Relaxed point defects in Ca5Sn2As6 (Pbam)

Each is one defect in a periodic cell, named by the atoms that it adds and removes. Nearby atoms may have rearranged, and its site needn't be the most stable one. Unless it was free, the lattice is the bulk crystal's, which may come from another functional.

One interstitial As atom (As37Ca30Sn12, charge +2, atomic moments summing to 0.5 μB), relaxed in r2SCAN+rVV10:
79
Lattice="-11.8062 0 0 0 0 -12.3708 0 -13.5768 0" pbc="T T T"
Ca -5.943 -6.807 -12.343
As -4.397 -4.08 -12.288
Ca -7.356 -3.559 -12.343
Ca -1.444 -3.296 -12.348
Ca -4.35 -0.949 -12.342
As -9.073 -12.409 -10.316
As -5.144 -12.106 -10.313
Sn -2.585 -12.088 -10.324
As -11.242 -11.448 -10.311
As -11.244 -8.896 -10.312
Sn -8.573 -8.361 -10.316
As -3.925 -7.942 -10.313
As -8.15 -5.793 -10.315
As -0.659 -5.464 -10.32
Sn -3.294 -5.438 -10.312
Sn -9.265 -1.484 -10.306
As -6.695 -1.513 -10.311
As -1.933 -1.06 -10.315
Ca -5.945 -6.803 -8.291
As -4.401 -4.072 -8.339
Ca -7.355 -3.547 -8.278
Ca -1.442 -3.299 -8.281
Ca -4.345 -0.94 -8.283
Ca -0.068 -13.56 -8.176
Ca -4.507 -10.044 -8.245
As -7.453 -9.538 -8.245
Ca -1.571 -7.742 -8.182
As -10.336 -2.684 -8.229
As -1.586 -10.848 -8.14
Ca -10.312 -5.749 -8.091
Ca -7.273 -12.718 -8.04
Ca -10.333 -10.292 -7.85
Sn -8.391 -8.189 -6.165
As -3.955 -7.862 -6.203
As -7.861 -5.646 -6.193
Sn -3.446 -5.3 -6.211
As -0.864 -5.286 -6.189
As -6.667 -1.589 -6.193
Sn -9.249 -1.485 -6.16
As -2.045 -1.138 -6.188
As -9.802 -12.526 -6.144
Sn -2.607 -12.167 -6.131
As -5.161 -11.983 -6.133
As -10.992 -8.121 -6.133
Ca -7.412 -12.669 -4.132
As -1.515 -10.851 -4.129
Ca -10.368 -10.273 -4.13
Ca -4.448 -9.964 -4.131
As -7.394 -9.516 -4.13
Ca -1.567 -7.624 -4.131
Ca -5.899 -6.761 -4.129
Ca -10.308 -5.837 -4.131
As -4.443 -4.028 -4.128
Ca -7.356 -3.553 -4.127
Ca -1.493 -3.272 -4.129
As -10.331 -2.742 -4.114
Ca -4.435 -0.929 -4.125
Ca -0.033 -0.018 -4.124
As -9.787 -12.522 -2.116
Sn -2.627 -12.166 -2.132
As -5.184 -11.971 -2.131
Sn -8.394 -8.191 -2.087
As -10.996 -8.121 -2.124
As -3.956 -7.861 -2.055
As -7.857 -5.652 -2.066
Sn -3.442 -5.303 -2.051
As -0.859 -5.289 -2.072
Sn -9.237 -1.481 -2.078
As -2.052 -1.134 -2.065
As -6.657 -1.614 -2.05
Ca -10.348 -10.292 -0.405
Ca -7.274 -12.72 -0.222
Ca -10.311 -5.742 -0.173
Ca -0.068 -13.553 -0.085
As -1.596 -10.84 -0.144
Ca -1.578 -7.742 -0.079
Ca -4.51 -10.044 -0.011
As -7.456 -9.544 -0.014
As -10.336 -2.679 -0.013

One interstitial Ca atom (As36Ca31Sn12, charge +2), loosely relaxed in r2SCAN+rVV10:
79
Lattice="-11.8062 0 0 0 0 -12.3708 0 -13.5768 0" pbc="T T T"
Ca -5.882 -6.784 -12.368
Ca -1.439 -3.301 -12.364
As -10.32 -2.77 -12.359
As -4.418 -4.05 -12.34
Ca -7.359 -3.509 -12.312
Ca -4.29 -0.928 -12.329
As -10.064 -12.466 -10.309
As -4.84 -12.17 -10.314
Sn -2.282 -12.099 -10.317
Ca -7.441 -11.305 -10.308
As -11.022 -8.383 -10.306
Sn -8.475 -8.189 -10.307
As -3.906 -7.918 -10.309
As -7.916 -5.669 -10.31
Sn -3.363 -5.362 -10.309
As -0.782 -5.319 -10.311
Sn -9.354 -1.414 -10.301
As -1.932 -1.122 -10.312
As -6.776 -1.003 -10.308
As -4.423 -4.048 -8.282
Ca -7.364 -3.508 -8.306
Ca -1.444 -3.3 -8.257
Ca -4.298 -0.928 -8.301
As -1.46 -10.842 -8.163
Ca -10.379 -10.345 -8.172
Ca -4.386 -10.056 -8.234
As -7.379 -9.502 -8.188
Ca -1.522 -7.686 -8.23
Ca -5.885 -6.784 -8.25
Ca -10.316 -5.901 -8.231
As -10.325 -2.768 -8.24
Ca -0.021 -0.054 -8.19
Ca -7.376 -12.948 -7.706
Sn -2.546 -12.184 -6.163
As -5.123 -11.999 -6.151
As -11.023 -8.3 -6.165
As -3.922 -7.886 -6.192
As -7.9 -5.707 -6.216
Sn -3.41 -5.327 -6.196
As -0.827 -5.314 -6.189
As -2.045 -1.156 -6.181
As -9.825 -12.558 -6.134
Sn -8.461 -8.234 -6.128
As -6.685 -1.691 -6.143
Sn -9.303 -1.558 -6.141
Ca -7.425 -12.703 -4.117
As -1.505 -10.879 -4.129
Ca -10.374 -10.358 -4.123
Ca -4.433 -10.01 -4.122
As -7.395 -9.559 -4.123
Ca -1.542 -7.687 -4.124
Ca -5.899 -6.811 -4.124
Ca -10.346 -5.918 -4.127
As -4.447 -4.072 -4.123
Ca -7.398 -3.658 -4.122
Ca -1.505 -3.305 -4.128
As -10.371 -2.822 -4.115
Ca -4.419 -0.949 -4.128
Ca -0.036 -0.061 -4.125
As -9.818 -12.557 -2.111
Sn -2.541 -12.184 -2.09
As -5.118 -12.006 -2.097
As -11.022 -8.305 -2.078
Sn -8.462 -8.234 -2.116
As -3.917 -7.887 -2.055
Sn -3.402 -5.329 -2.056
As -0.819 -5.311 -2.066
As -6.688 -1.686 -2.106
Sn -9.304 -1.558 -2.091
As -2.039 -1.156 -2.069
As -7.898 -5.708 -2.031
Ca -7.364 -12.951 -0.532
As -1.453 -10.838 -0.097
Ca -10.374 -10.346 -0.075
As -7.376 -9.501 -0.058
Ca -0.015 -0.055 -0.063
Ca -4.383 -10.054 -0.014
Ca -1.517 -7.685 -0.009
Ca -10.31 -5.899 -0.019

One interstitial Sn atom (As36Ca30Sn13, charge +4), loosely relaxed in r2SCAN+rVV10:
79
Lattice="-11.8062 0 0 0 0 -12.3708 0 -13.5768 0" pbc="T T T"
Ca -5.884 -6.793 -12.354
Ca -1.451 -3.295 -12.351
As -4.396 -4.099 -12.305
As -5.634 -12.767 -10.31
As -9.672 -12.36 -10.324
Sn -3.015 -12.179 -10.316
Sn -0.158 -11.021 -10.33
As -11.11 -8.506 -10.326
Sn -8.411 -8.332 -10.318
As -3.848 -7.955 -10.31
As -8.066 -5.755 -10.316
Sn -3.286 -5.416 -10.312
As -0.675 -5.308 -10.315
As -6.726 -1.481 -10.311
Sn -9.376 -1.436 -10.308
As -1.977 -0.971 -10.317
Ca -5.889 -6.795 -8.277
As -4.401 -4.097 -8.319
Ca -1.457 -3.289 -8.284
Ca -4.426 -10.013 -8.217
As -7.365 -9.542 -8.24
Ca -1.513 -7.649 -8.183
Ca -7.359 -3.561 -8.226
As -10.334 -2.705 -8.231
As -1.472 -10.776 -8.059
Ca -10.28 -5.796 -8.124
Ca -4.39 -1.027 -8.135
Ca -0.044 -0.032 -8.134
Ca -7.472 -12.671 -8.003
Ca -10.215 -10.254 -7.892
As -5.102 -12.018 -6.189
As -3.896 -7.889 -6.2
As -7.824 -5.658 -6.191
Sn -3.4 -5.321 -6.204
As -0.818 -5.288 -6.204
As -6.697 -1.543 -6.186
As -2.008 -1.19 -6.172
As -9.835 -12.519 -6.126
Sn -2.569 -12.254 -6.1
Sn -8.335 -8.194 -6.15
As -10.936 -8.142 -6.137
Sn -9.273 -1.487 -6.149
Ca -7.396 -12.684 -4.129
As -1.481 -10.879 -4.132
Ca -10.337 -10.276 -4.131
Ca -4.406 -10.008 -4.124
As -7.341 -9.542 -4.133
Ca -1.519 -7.641 -4.13
Ca -5.849 -6.78 -4.13
Ca -10.264 -5.842 -4.136
As -4.414 -4.059 -4.128
Ca -7.337 -3.562 -4.133
Ca -1.455 -3.319 -4.128
As -10.322 -2.764 -4.117
Ca -4.428 -0.992 -4.129
Ca -0.004 -0.045 -4.126
Sn -2.57 -12.253 -2.157
As -9.82 -12.517 -2.138
As -5.106 -12.008 -2.05
Sn -8.325 -8.191 -2.11
As -10.925 -8.125 -2.132
As -3.897 -7.889 -2.054
As -7.814 -5.659 -2.07
Sn -3.4 -5.321 -2.056
As -0.818 -5.299 -2.061
As -6.684 -1.561 -2.075
Sn -9.259 -1.484 -2.093
As -2.012 -1.188 -2.078
Ca -10.203 -10.244 -0.383
Ca -7.459 -12.662 -0.252
As -1.45 -10.747 -0.237
Ca -1.515 -7.635 -0.08
Ca -10.272 -5.793 -0.137
Ca -4.388 -1.032 -0.11
Ca -0.032 -0.036 -0.126
Ca -4.417 -10.008 -0.028
As -7.356 -9.542 -0.022
Ca -7.351 -3.557 -0.029
As -10.326 -2.707 -0.014

One interstitial Sn atom (As36Ca30Sn13, charge +2), loosely relaxed in r2SCAN+rVV10:
79
Lattice="-11.8062 0 0 0 0 -12.3708 0 -13.5768 0" pbc="T T T"
As -4.417 -4.03 -12.362
Ca -1.45 -3.284 -12.352
As -1.449 -10.835 -12.261
Ca -4.405 -10.048 -12.296
As -7.39 -9.394 -12.264
Ca -1.514 -7.679 -12.308
Ca -5.893 -6.752 -12.33
Ca -10.312 -5.894 -12.319
Ca -0.021 -0.054 -12.298
Ca -10.346 -10.354 -12.233
Sn -7.296 -12.98 -11.577
Sn -2.516 -12.192 -10.274
As -3.917 -7.878 -10.265
As -7.913 -5.658 -10.287
Sn -3.399 -5.321 -10.283
As -0.815 -5.283 -10.278
As -2.017 -1.153 -10.27
As -9.76 -12.588 -10.192
As -11.031 -8.317 -10.229
Sn -8.471 -8.188 -10.199
Sn -9.392 -1.633 -10.215
As -6.734 -1.624 -10.22
As -5.12 -11.996 -10.143
Ca -7.409 -12.717 -8.152
As -1.508 -10.875 -8.228
Ca -10.363 -10.336 -8.179
Ca -4.437 -9.981 -8.172
As -7.397 -9.549 -8.207
Ca -1.545 -7.675 -8.2
Ca -5.902 -6.803 -8.206
Ca -10.344 -5.937 -8.192
As -4.456 -4.058 -8.216
Ca -7.414 -3.656 -8.182
Ca -1.515 -3.317 -8.204
Ca -4.386 -0.928 -8.181
Ca -0.042 -0.07 -8.171
As -10.397 -2.849 -8.147
As -9.818 -12.543 -6.186
Sn -2.54 -12.164 -6.168
As -5.113 -11.997 -6.152
As -6.696 -1.653 -6.213
Sn -9.304 -1.538 -6.16
As -2.046 -1.147 -6.155
As -10.993 -8.282 -6.136
Sn -8.422 -8.281 -6.138
As -3.93 -7.879 -6.124
As -7.887 -5.736 -6.115
Sn -3.42 -5.325 -6.135
As -0.834 -5.336 -6.148
Ca -7.363 -12.924 -4.551
As -1.436 -10.819 -4.193
Ca -0.029 -0.049 -4.158
Ca -10.352 -10.344 -4.131
Ca -4.384 -10.044 -4.069
Ca -1.509 -7.685 -4.075
Ca -5.887 -6.799 -4.055
Ca -10.307 -5.893 -4.096
As -4.416 -4.051 -4.05
Ca -7.361 -3.534 -4.071
Ca -1.437 -3.298 -4.081
As -10.316 -2.753 -4.065
As -7.372 -9.565 -4.034
Ca -4.301 -0.917 -4.038
As -10.132 -12.458 -2.057
Sn -2.263 -12.091 -2.053
As -6.754 -1.268 -2.113
As -4.802 -12.14 -2.038
As -11.046 -8.417 -1.993
Sn -8.493 -8.185 -2
As -3.895 -7.908 -1.999
As -7.933 -5.664 -2.039
Sn -3.355 -5.355 -2.017
As -0.771 -5.289 -2.022
Sn -9.33 -1.36 -2.037
As -1.942 -1.119 -2.029
Ca -7.454 -11.481 -1.772
Ca -7.361 -3.495 -0.072
Ca -4.343 -0.878 -0.051
As -10.319 -2.763 -0.006

One interstitial Sn atom (As36Ca30Sn13, charge +3, atomic moments summing to 0.6 μB), relaxed in r2SCAN+rVV10:
79
Lattice="-11.8062 0 0 0 0 -12.3708 0 -13.5768 0" pbc="T T T"
Ca -5.88 -6.798 -12.358
Ca -1.45 -3.284 -12.352
As -4.395 -4.098 -12.306
As -5.56 -12.751 -10.31
As -9.583 -12.362 -10.318
Sn -2.931 -12.145 -10.317
Sn -0.147 -11.046 -10.329
As -11.087 -8.504 -10.319
Sn -8.414 -8.328 -10.319
As -3.844 -7.962 -10.313
As -8.042 -5.75 -10.314
Sn -3.283 -5.42 -10.313
As -0.681 -5.303 -10.318
As -6.702 -1.478 -10.309
Sn -9.353 -1.419 -10.306
As -1.977 -0.991 -10.317
Ca -5.884 -6.799 -8.275
As -4.401 -4.096 -8.322
Ca -1.455 -3.28 -8.283
Ca -4.42 -10.037 -8.22
As -7.362 -9.539 -8.239
Ca -1.512 -7.68 -8.174
Ca -7.36 -3.559 -8.241
As -10.333 -2.701 -8.237
Ca -4.379 -1.017 -8.152
Ca -0.064 -0.009 -8.153
Ca -10.286 -5.806 -8.141
Ca -7.454 -12.673 -8.028
As -1.499 -10.807 -8.005
Ca -10.223 -10.259 -7.9
As -5.141 -12.009 -6.179
Sn -8.335 -8.194 -6.152
As -3.905 -7.881 -6.2
As -7.829 -5.655 -6.193
Sn -3.403 -5.316 -6.207
As -0.822 -5.298 -6.206
As -6.694 -1.569 -6.191
Sn -9.271 -1.486 -6.157
As -2.023 -1.178 -6.17
As -9.832 -12.519 -6.127
Sn -2.595 -12.232 -6.08
As -10.931 -8.143 -6.134
Ca -7.4 -12.684 -4.132
As -1.501 -10.882 -4.13
Ca -10.347 -10.279 -4.127
Ca -4.417 -10.001 -4.13
As -7.347 -9.538 -4.13
Ca -1.521 -7.647 -4.129
Ca -5.854 -6.772 -4.131
Ca -10.27 -5.845 -4.135
As -4.418 -4.053 -4.129
Ca -7.341 -3.561 -4.131
Ca -1.46 -3.311 -4.13
As -10.323 -2.758 -4.116
Ca -4.437 -0.985 -4.13
Ca -0.017 -0.037 -4.127
Sn -2.601 -12.234 -2.182
As -9.818 -12.518 -2.133
As -5.146 -11.995 -2.071
Sn -8.326 -8.191 -2.103
As -10.921 -8.129 -2.124
As -3.907 -7.882 -2.06
As -7.82 -5.655 -2.066
Sn -3.403 -5.318 -2.056
As -0.82 -5.304 -2.062
As -6.684 -1.579 -2.066
Sn -9.259 -1.483 -2.085
As -2.028 -1.177 -2.082
Ca -10.212 -10.253 -0.369
As -1.491 -10.784 -0.292
Ca -7.442 -12.673 -0.224
Ca -1.513 -7.671 -0.091
Ca -10.279 -5.8 -0.121
Ca -4.38 -1.017 -0.096
Ca -0.058 -0.007 -0.108
Ca -4.412 -10.032 -0.031
As -7.353 -9.543 -0.02
Ca -7.352 -3.556 -0.013
As -10.326 -2.699 -0.005

One interstitial Sn atom (As36Ca30Sn13, charge +1, atomic moments summing to 0.5 μB), loosely relaxed in r2SCAN+rVV10:
79
Lattice="-11.8062 0 0 0 0 -12.3708 0 -13.5768 0" pbc="T T T"
As -4.421 -4.025 -12.359
As -1.423 -10.824 -12.279
Ca -4.381 -10.072 -12.293
As -7.371 -9.417 -12.278
Ca -1.502 -7.692 -12.314
Ca -5.892 -6.755 -12.332
Ca -10.304 -5.895 -12.322
Ca -1.466 -3.269 -12.346
Ca -0.053 -0.058 -12.301
Ca -10.339 -10.366 -12.24
Sn -7.416 -12.815 -11.355
Sn -2.495 -12.163 -10.252
As -3.912 -7.881 -10.269
As -7.907 -5.675 -10.291
Sn -3.398 -5.323 -10.287
As -0.813 -5.305 -10.285
As -2.04 -1.155 -10.272
As -9.959 -12.587 -10.165
As -5.123 -11.99 -10.159
As -11.016 -8.312 -10.228
Sn -8.453 -8.216 -10.206
Sn -9.405 -1.602 -10.241
As -6.738 -1.61 -10.238
Ca -7.421 -12.712 -8.171
As -1.463 -10.859 -8.183
Ca -10.354 -10.333 -8.158
Ca -4.405 -10.003 -8.191
As -7.377 -9.562 -8.205
Ca -1.53 -7.687 -8.196
Ca -5.897 -6.809 -8.21
Ca -10.329 -5.938 -8.196
As -4.451 -4.061 -8.218
Ca -7.408 -3.639 -8.212
Ca -1.512 -3.312 -8.217
As -10.393 -2.848 -8.168
Ca -4.39 -0.909 -8.221
Ca -0.07 -0.075 -8.162
As -9.815 -12.553 -6.179
Sn -2.53 -12.159 -6.166
As -5.104 -11.994 -6.159
As -0.829 -5.342 -6.154
As -6.692 -1.652 -6.234
Sn -9.302 -1.546 -6.17
As -10.971 -8.259 -6.126
Sn -8.399 -8.294 -6.128
As -3.923 -7.883 -6.131
As -7.872 -5.741 -6.123
Sn -3.414 -5.326 -6.137
As -2.064 -1.153 -6.149
Ca -7.349 -12.928 -4.572
As -1.43 -10.82 -4.19
Ca -0.033 -0.058 -4.161
Ca -10.342 -10.347 -4.128
Ca -4.378 -10.042 -4.074
Ca -1.498 -7.683 -4.073
Ca -5.88 -6.802 -4.056
Ca -10.29 -5.892 -4.094
As -4.413 -4.051 -4.055
Ca -7.356 -3.532 -4.09
Ca -1.432 -3.3 -4.08
As -10.311 -2.75 -4.063
As -7.36 -9.593 -4.014
Ca -4.304 -0.917 -4.036
As -6.74 -1.313 -2.164
As -10.161 -12.461 -2.068
As -4.789 -12.112 -2.059
Sn -2.254 -12.088 -2.051
As -11.026 -8.403 -1.997
Sn -8.472 -8.202 -2
As -3.89 -7.907 -1.998
As -7.919 -5.669 -2.044
Sn -3.358 -5.351 -2.014
As -0.775 -5.292 -2.02
Sn -9.309 -1.345 -2.036
As -1.969 -1.121 -2.032
Ca -7.452 -11.624 -1.712
Ca -7.363 -3.482 -0.076
As -10.325 -2.763 -0.023
Ca -4.447 -0.807 -0.031

As in place of one Ca atom (As37Ca29Sn12, charge +1), relaxed in r2SCAN+rVV10:
78
Lattice="-11.8062 0 0 0 0 -12.3708 0 -13.5768 0" pbc="T T T"
Ca -7.532 -12.624 -12.369
Ca -1.555 -7.606 -12.369
As -4.359 -4.079 -12.369
As -10.287 -2.734 -12.369
As -11.099 -8.585 -10.525
As -9.809 -12.499 -10.273
As -5.009 -12.096 -10.34
Sn -2.432 -12.13 -10.27
Sn -8.488 -8.276 -10.349
As -3.923 -7.9 -10.312
As -8.009 -5.71 -10.308
Sn -3.34 -5.361 -10.297
As -0.733 -5.315 -10.278
Sn -9.284 -1.462 -10.279
As -6.694 -1.462 -10.313
As -1.936 -1.104 -10.312
Ca -7.406 -12.697 -8.254
Ca -4.458 -10.055 -8.264
As -7.418 -9.535 -8.283
Ca -5.926 -6.797 -8.278
As -4.411 -4.049 -8.278
Ca -7.339 -3.529 -8.282
Ca -4.376 -0.908 -8.269
As -1.474 -10.838 -8.193
Ca -10.341 -10.364 -8.213
Ca -1.558 -7.706 -8.224
Ca -1.447 -3.265 -8.233
As -10.306 -2.749 -8.207
Ca -11.783 -0.022 -8.22
Ca -10.283 -5.779 -8.14
As -9.754 -12.492 -6.187
Sn -2.581 -12.153 -6.187
As -5.16 -12.001 -6.183
As -10.977 -8.246 -6.182
Sn -8.386 -8.244 -6.185
As -3.947 -7.894 -6.183
As -7.854 -5.678 -6.187
Sn -3.436 -5.326 -6.184
As -0.854 -5.319 -6.186
As -6.635 -1.601 -6.187
Sn -9.212 -1.462 -6.182
As -2.029 -1.118 -6.185
As -1.472 -10.836 -4.188
Ca -10.338 -10.37 -4.162
Ca -10.285 -5.773 -4.238
As -10.308 -2.747 -4.156
Ca -11.783 -0.022 -4.15
Ca -7.405 -12.696 -4.112
Ca -4.456 -10.054 -4.097
As -7.414 -9.536 -4.095
Ca -1.558 -7.698 -4.142
Ca -5.926 -6.797 -4.092
As -4.41 -4.048 -4.087
Ca -7.339 -3.531 -4.095
Ca -1.448 -3.259 -4.136
Ca -4.38 -0.904 -4.1
As -9.809 -12.496 -2.096
Sn -2.433 -12.128 -2.108
As -3.92 -7.9 -2.055
As -8.009 -5.71 -2.067
Sn -3.338 -5.362 -2.071
As -0.731 -5.313 -2.095
Sn -9.281 -1.46 -2.087
As -6.692 -1.476 -2.061
As -1.936 -1.1 -2.055
As -5.014 -12.1 -2.026
Sn -8.49 -8.277 -2.028
As -11.098 -8.608 -1.85
Ca -11.706 -13.51 0.001
As -1.483 -10.728 -0.005
As -10.801 -10.321 -0.002
Ca -4.503 -10.021 0.001
As -7.433 -9.535 -0.003
Ca -5.94 -6.787 -0.001
Ca -10.304 -5.833 -0.005
Ca -7.335 -3.495 0
Ca -1.395 -3.255 0.001
Ca -4.365 -0.865 0.001

As in place of one Ca atom (As37Ca29Sn12, charge -1), loosely relaxed in r2SCAN+rVV10:
78
Lattice="-11.8062 0 0 0 0 -12.3708 0 -13.5768 0" pbc="T T T"
As -10.398 -7.059 -12.366
As -10.348 -2.725 -12.365
Sn -8.392 -8.211 -10.362
As -9.782 -12.461 -10.295
Sn -2.526 -12.107 -10.327
As -5.11 -12.018 -10.313
As -11.046 -8.394 -10.307
As -3.922 -7.864 -10.292
Sn -3.439 -5.289 -10.269
As -0.874 -5.262 -10.284
As -6.694 -1.589 -10.329
Sn -9.273 -1.444 -10.335
As -2.012 -1.092 -10.315
As -7.795 -5.703 -10.226
Ca -0.009 -13.57 -8.265
As -1.464 -10.801 -8.28
Ca -1.564 -7.61 -8.262
Ca -10.285 -5.856 -8.323
As -10.34 -2.719 -8.267
Ca -7.401 -12.677 -8.248
Ca -10.303 -10.351 -8.227
Ca -4.45 -10.028 -8.241
As -7.393 -9.53 -8.244
Ca -5.904 -6.783 -8.211
As -4.466 -4.001 -8.202
Ca -7.382 -3.525 -8.224
Ca -1.48 -3.246 -8.246
Ca -4.391 -0.874 -8.249
As -9.835 -12.478 -6.187
As -5.061 -12.087 -6.186
Sn -2.48 -12.076 -6.192
As -11.027 -8.33 -6.184
Sn -8.435 -8.242 -6.187
As -3.896 -7.869 -6.185
As -7.96 -5.677 -6.189
Sn -3.379 -5.296 -6.187
As -0.789 -5.259 -6.192
Sn -9.315 -1.461 -6.184
As -6.735 -1.446 -6.187
As -1.984 -1.067 -6.186
Ca -5.905 -6.782 -4.161
As -4.468 -4.002 -4.17
Ca -7.383 -3.521 -4.151
Ca -0.009 -13.57 -4.111
Ca -7.404 -12.68 -4.126
As -1.466 -10.801 -4.108
Ca -10.306 -10.35 -4.144
Ca -4.453 -10.028 -4.124
As -7.397 -9.526 -4.13
Ca -1.562 -7.616 -4.118
Ca -10.284 -5.853 -4.063
Ca -1.48 -3.246 -4.135
As -10.342 -2.719 -4.097
Ca -4.392 -0.876 -4.118
As -9.783 -12.465 -2.078
Sn -2.523 -12.109 -2.055
As -5.107 -12.026 -2.057
As -11.052 -8.398 -2.057
As -3.916 -7.864 -2.077
As -7.798 -5.699 -2.149
Sn -3.433 -5.288 -2.107
As -0.869 -5.252 -2.099
As -2.009 -1.094 -2.059
Sn -8.401 -8.206 -2.01
As -6.698 -1.584 -2.046
Sn -9.277 -1.447 -2.03
Ca -7.376 -12.708 -0.003
As -1.467 -10.805 -0.007
Ca -10.288 -10.385 0
Ca -4.404 -9.994 -0.001
As -7.352 -9.577 -0.005
Ca -1.509 -7.438 -0.003
Ca -5.886 -6.772 -0.003
As -4.48 -4.04 -0.002
Ca -7.517 -3.662 -0.002
Ca -1.452 -3.304 -0.001
Ca -4.412 -0.923 -0.001
Ca 0 -0.006 -0.001

As in place of one Ca atom (As37Ca29Sn12, charge -3), loosely relaxed in r2SCAN+rVV10:
78
Lattice="-11.8062 0 0 0 0 -12.3708 0 -13.5768 0" pbc="T T T"
Ca -7.337 -3.542 -12.357
As -1.115 -10.773 -12.302
As -7.234 -9.487 -12.335
As -4.416 -4.028 -12.342
As -10.672 -10.165 -11.577
As -9.889 -12.361 -10.381
As -5.077 -12.052 -10.373
Sn -2.458 -12.112 -10.405
Sn -8.299 -8.216 -10.325
As -10.913 -8.011 -10.328
As -3.858 -7.895 -10.318
As -7.817 -5.655 -10.284
Sn -3.364 -5.323 -10.309
As -0.775 -5.293 -10.327
As -6.643 -1.554 -10.308
As -1.97 -1.128 -10.339
Sn -9.273 -1.451 -10.21
Ca -7.462 -12.719 -8.328
As -1.476 -10.843 -8.286
Ca -10.372 -10.277 -8.347
Ca -4.432 -10.09 -8.299
Ca -4.362 -0.884 -8.3
Ca -11.767 -0.031 -8.316
As -7.381 -9.558 -8.247
Ca -1.523 -7.689 -8.23
Ca -5.875 -6.803 -8.247
Ca -10.227 -5.887 -8.182
As -4.41 -4.053 -8.23
Ca -7.339 -3.528 -8.234
Ca -1.437 -3.28 -8.244
As -10.322 -2.894 -8.168
As -5.077 -12.117 -6.258
As -9.871 -12.48 -6.222
Sn -2.478 -12.108 -6.198
As -10.998 -8.326 -6.205
Sn -8.411 -8.303 -6.166
As -3.925 -7.94 -6.196
As -7.871 -5.733 -6.192
Sn -3.405 -5.372 -6.178
As -0.83 -5.319 -6.199
Sn -9.343 -1.488 -6.179
As -6.752 -1.494 -6.185
As -1.985 -1.108 -6.219
Ca -7.508 -12.691 -4.186
Ca -4.484 -10.108 -4.158
Ca -10.272 -5.874 -4.18
As -4.458 -4.063 -4.155
As -7.415 -9.58 -4.111
Ca -1.521 -7.739 -4.139
Ca -5.925 -6.845 -4.085
Ca -7.382 -3.583 -4.142
Ca -1.483 -3.292 -4.146
As -10.33 -2.772 -4.095
Ca -4.425 -0.883 -4.141
Ca -0.051 -0.022 -4.08
As -1.58 -10.925 -4.026
Ca -10.436 -10.291 -4.03
As -5.414 -11.978 -2.167
As -9.817 -12.522 -2.093
As -11.037 -7.894 -2.115
As -3.875 -7.88 -2.091
As -7.858 -5.759 -2.064
As -0.814 -5.376 -2.11
Sn -3.399 -5.3 -2.064
As -6.62 -1.683 -2.091
Sn -9.208 -1.455 -2.083
As -2.089 -1.193 -2.12
Sn -8.477 -8.355 -1.979
Sn -2.746 -12.195 -1.912
Ca -11.77 -13.528 -0.058
Ca -4.332 -10.077 -0.075
Ca -10.225 -5.773 -0.062
Ca -1.429 -3.26 -0.052
Ca -7.539 -12.494 -0.039
Ca -1.419 -7.71 -0.013
Ca -5.858 -6.793 -0.026
As -10.262 -2.712 0.001
Ca -4.433 -0.868 -0.002

As in place of one Ca atom (As37Ca29Sn12, charge -5), relaxed in r2SCAN+rVV10:
78
Lattice="-11.8062 0 0 0 0 -12.3708 0 -13.5768 0" pbc="T T T"
Ca -11.727 -13.525 -12.363
As -1.045 -10.813 -12.355
Ca -5.863 -6.785 -12.368
As -4.467 -3.971 -12.353
Ca -1.414 -3.284 -12.366
Ca -4.424 -0.858 -12.366
Ca -4.318 -10.065 -12.345
As -10.217 -2.61 -12.346
As -9.854 -12.236 -10.525
Sn -2.683 -12.202 -10.518
Sn -8.466 -8.331 -10.398
As -3.89 -7.89 -10.288
As -11.049 -7.795 -10.264
As -7.817 -5.742 -10.304
As -0.796 -5.392 -10.294
Sn -3.403 -5.3 -10.324
As -6.542 -1.735 -10.302
As -2.016 -1.187 -10.285
As -5.359 -11.993 -10.248
Sn -9.168 -1.309 -10.192
As -1.555 -10.919 -8.385
Ca -10.436 -10.224 -8.392
Ca -11.779 -0.031 -8.362
As -7.405 -9.587 -8.265
Ca -5.916 -6.848 -8.285
As -10.361 -2.885 -8.253
Ca -4.42 -0.901 -8.268
Ca -7.529 -12.693 -8.247
Ca -4.475 -10.126 -8.236
Ca -1.562 -7.724 -8.241
Ca -10.232 -5.874 -8.17
As -4.466 -4.064 -8.224
Ca -7.394 -3.575 -8.239
Ca -1.469 -3.322 -8.223
As -9.897 -12.485 -6.19
As -5.046 -12.179 -6.168
Sn -2.443 -12.127 -6.201
As -10.999 -8.344 -6.181
Sn -8.399 -8.323 -6.185
As -3.958 -7.972 -6.178
As -7.823 -5.753 -6.178
Sn -3.456 -5.395 -6.175
As -0.881 -5.368 -6.192
Sn -9.42 -1.554 -6.189
As -6.814 -1.476 -6.188
As -1.937 -1.118 -6.184
Ca -10.205 -5.893 -4.226
As -10.367 -2.925 -4.156
Ca -7.519 -12.716 -4.096
As -1.511 -10.884 -4.057
Ca -4.452 -10.121 -4.117
As -7.392 -9.583 -4.098
Ca -1.544 -7.699 -4.125
Ca -5.907 -6.842 -4.073
As -4.456 -4.067 -4.124
Ca -7.381 -3.548 -4.124
Ca -1.461 -3.32 -4.148
Ca -4.394 -0.887 -4.079
Ca -10.42 -10.21 -3.97
Ca -11.759 -0.031 -4.035
Sn -9.238 -1.352 -2.186
As -5.177 -12.037 -2.065
As -3.876 -7.897 -2.073
As -11.042 -7.759 -2.103
As -7.805 -5.718 -2.072
As -0.77 -5.369 -2.096
As -6.606 -1.606 -2.066
As -1.989 -1.161 -2.061
Sn -8.46 -8.312 -1.971
Sn -3.382 -5.306 -2.017
As -9.873 -12.257 -1.899
Sn -2.535 -12.144 -1.89
As -10.438 -10.349 -0.121
Ca -7.465 -12.47 -0.006
As -7.163 -9.47 -0.003
Ca -1.391 -7.764 0.001
Ca -10.199 -5.733 0.001
Ca -7.372 -3.528 -0.018
